Relaxed structures from a DFT study of the gas-phase abstraction Ni(EtCp)2 + OH → Ni(cyclo[C(CHCH3)CHCHCHCH])(EtCp) + H2O

They can include metastable forms and fragments. Learned potentials proposed many of the starting structures.

The reactants' complex (14 C, 19 H, 1 Ni and 1 O atoms, doublet), relaxed in ωB97X-D3(BJ):
35
pbc="F F F"
Ni -0.122 -1.335 0.53
C -3.245 1.589 -1.159
H -3.315 2.222 -0.261
H -4.123 0.924 -1.169
H -3.302 2.243 -2.043
C -1.942 0.781 -1.158
H -1.875 0.174 -2.075
H -1.077 1.463 -1.165
C -1.833 -0.116 0.043
C -1.237 0.227 1.29
H -0.753 1.173 1.523
C -1.361 -0.894 2.185
H -0.996 -0.93 3.21
C -1.996 -1.936 1.478
H -2.183 -2.944 1.848
C -2.255 -1.471 0.15
H -2.693 -2.06 -0.657
C 2.961 -0.355 -2.041
H 3.905 0.098 -1.699
H 2.985 -0.409 -3.141
H 2.904 -1.383 -1.653
C 1.757 0.463 -1.561
H 0.837 -0.038 -1.905
H 1.768 1.464 -2.023
C 1.716 0.627 -0.066
C 1.628 -0.503 0.905
H 2.264 -1.377 0.72
C 1.716 0.132 2.242
H 1.728 -0.417 3.185
C 1.806 1.477 2.081
H 1.882 2.22 2.879
C 1.796 1.785 0.646
H 1.863 2.788 0.219
O 0.723 -2.55 -0.475
H 0.07 -3.131 -0.883
